Relaxed structures from a DFT study of the aqueous cleavage of the Si-N bond of Si(NH2)2(OH)-NHSiH3 (a cluster model of silicon nitride) by water (helped by F⁻); 3 further explicit waters

They can include metastable forms and fragments. Learned potentials proposed many of the starting structures.

The reactants' complex (1 F, 17 H, 3 N, 5 O and 2 Si atoms, charge -1, singlet), relaxed in B3LYP-D4 in a continuum of water:
28
pbc="F F F"
N -0.729 -2.36 -0.27
Si -0.212 -1.045 0.717
N -1.674 -0.234 1.158
O 0.741 0.049 -0.064
N 0.839 -1.579 1.968
Si 2.458 -1.077 2.316
O 1.042 2.694 0.914
F -0.086 1.027 -2.302
O -0.16 -1.559 -3.04
O 0.159 3.54 -1.628
O -2.615 0.854 -1.368
H -0.253 -3.256 -0.179
H -1.727 -2.507 -0.412
H -2.417 -0.799 1.571
H -1.576 0.625 1.701
H 0.43 0.425 -0.939
H 0.459 -2.28 2.606
H 3.392 -1.354 1.194
H 2.554 0.376 2.616
H 2.914 -1.836 3.508
H 1.002 1.737 0.711
H 0.726 3.104 0.078
H -0.333 -1.909 -2.135
H -0.117 -0.586 -2.89
H 0.038 2.601 -1.934
H -0.734 3.916 -1.614
H -1.733 0.954 -1.796
H -2.389 0.479 -0.484

The products' complex (1 F, 17 H, 3 N, 5 O and 2 Si atoms, charge -1, singlet), relaxed in B3LYP-D4 in a continuum of water:
28
pbc="F F F"
N 3.201 1.041 -0.784
Si 1.7 0.309 -0.426
N 1.532 0.393 1.29
O 1.802 -1.187 -1.102
N -0.576 -2.625 -0.938
Si -1.084 -2.768 0.721
O -2.016 -0.13 -2.001
F -1.055 2.747 0.126
O 0.343 0.993 -1.06
O -3.002 1.052 0.383
O 0.877 3.159 1.884
H 3.406 1.969 -0.42
H 3.619 0.917 -1.704
H 2.302 0.025 1.849
H 0.649 0.082 1.693
H 0.968 -1.739 -1.069
H -0.445 -3.505 -1.443
H -0.053 -3.536 1.46
H -1.187 -1.395 1.272
H -2.395 -3.447 0.912
H -1.166 -2.001 -1.502
H -2.514 0.193 -1.218
H -0.159 1.722 -0.574
H -1.11 0.203 -1.811
H -2.732 0.431 1.077
H -2.261 1.723 0.338
H 1.253 2.254 1.782
H 0.104 3.119 1.265

An intermediate (1 F, 17 H, 3 N, 5 O and 2 Si atoms, charge -1, singlet), relaxed in B3LYP-D4 in a continuum of water:
28
pbc="F F F"
N 0.157 1.034 0.097
Si -0.619 -0.715 -0.701
N 1.004 -1.001 -1.302
O -0.999 -1.202 0.858
N -1.763 0.284 -1.563
Si -2.909 -0.306 -2.705
O 2.956 2.986 1.643
F 2.058 0.625 2.27
O -1.22 -2.195 -1.405
O 2.627 -1.629 0.972
O -0.316 0.211 3.178
H 0.539 1.649 -0.627
H -0.56 1.579 0.584
H 2.463 -0.806 1.494
H 1.085 -1.73 -2.008
H -0.777 -0.648 1.637
H -1.758 1.294 -1.438
H -3.91 -1.25 -2.139
H -2.309 -0.963 -3.897
H -3.666 0.878 -3.202
H -0.292 -0.425 3.908
H 2.609 2.084 1.885
H -1.891 -2.635 -0.867
H 2.297 3.345 1.031
H 1.575 -0.205 -1.582
H 2.065 -1.499 0.166
H 0.641 0.368 2.93
H 0.911 0.873 0.784

An intermediate (1 F, 17 H, 3 N, 5 O and 2 Si atoms, charge -1, singlet), relaxed in B3LYP-D4 in a continuum of water:
28
pbc="F F F"
N 1.223 2.103 0.273
Si 0.46 0.315 -0.223
N 2.068 -0.296 -0.428
O -0.354 0.18 1.171
N -0.351 1.033 -1.594
Si -0.941 0.285 -3.028
O -2.512 -1.171 0.656
F 1.044 -3.278 0.011
O -0.186 -1.418 -0.879
O 0.525 -2.098 2.396
O -0.45 1.934 3.088
H 1.76 2.044 1.144
H 1.845 2.503 -0.436
H 0.199 -1.242 2.009
H 2.222 -1.302 -0.413
H -0.412 1.245 2.346
H -0.404 2.05 -1.615
H -1.336 1.384 -3.953
H -2.145 -0.566 -2.828
H 0.071 -0.548 -3.731
H -3.168 -0.58 0.257
H -1.105 -1.538 -0.55
H 0.356 -2.267 -0.514
H -1.747 -0.569 0.944
H 2.859 0.183 -0.007
H 0.758 -2.625 1.597
H -0.766 1.448 3.863
H 0.485 2.792 0.444

An intermediate (1 F, 17 H, 3 N, 5 O and 2 Si atoms, charge -1, singlet), relaxed in B3LYP-D4 in a continuum of water:
28
pbc="F F F"
N 0.267 0.776 -2.437
Si -0.497 0.251 -0.986
N -2.265 0.45 -1.861
O -0.887 -1.341 -0.735
N 1.257 -0.002 -0.071
Si 2.702 -0.578 -0.933
O 0.314 -2.083 1.438
F 0.785 1.962 1.84
O -1.012 1.341 0.162
O 0.074 -0.174 3.278
O -2.52 0.285 2.293
H -0.268 1.119 -3.231
H 1.447 0.831 0.518
H -3.01 0.194 -1.208
H -2.376 -0.157 -2.679
H 0.222 -0.934 2.639
H 1.201 1.175 -2.449
H 3.735 -0.941 0.066
H 2.325 -1.767 -1.725
H 3.215 0.501 -1.805
H -0.434 -1.77 0.066
H 0.967 -2.796 1.485
H -2.459 1.408 -2.168
H -0.328 1.65 0.837
H 0.386 0.63 2.789
H 1.02 -0.763 0.634
H -1.692 0.073 2.784
H -2.164 0.66 1.459

An intermediate (1 F, 17 H, 3 N, 5 O and 2 Si atoms, charge -1, singlet), relaxed in B3LYP-D4 in a continuum of water:
28
pbc="F F F"
N -2.098 0.882 0.855
Si -0.451 0.367 0.741
N -0.166 1.008 2.612
O -0.093 -1.177 1.294
N -0.872 -0.399 -1.133
Si -0.629 0.796 -2.434
O 2.711 -0.403 -0.699
F 0.972 -2.471 -0.752
O 0.757 1.235 0.135
O -0.148 -4.687 -1.478
O 1.578 3.48 1.116
H -2.735 0.89 0.065
H -1.804 -0.825 -1.166
H -0.292 2.02 2.71
H -0.776 0.558 3.301
H -0.688 -4.969 -0.725
H -2.417 1.519 1.58
H -1.168 2.108 -2.024
H 0.799 0.862 -2.791
H -1.395 0.332 -3.62
H 0.298 -1.771 0.607
H 2.186 -1.233 -0.772
H 0.796 0.808 2.895
H 2.024 0.259 -0.395
H 0.282 -3.837 -1.178
H -0.209 -1.192 -1.24
H 1.261 2.583 0.75
H 2.279 3.258 1.746
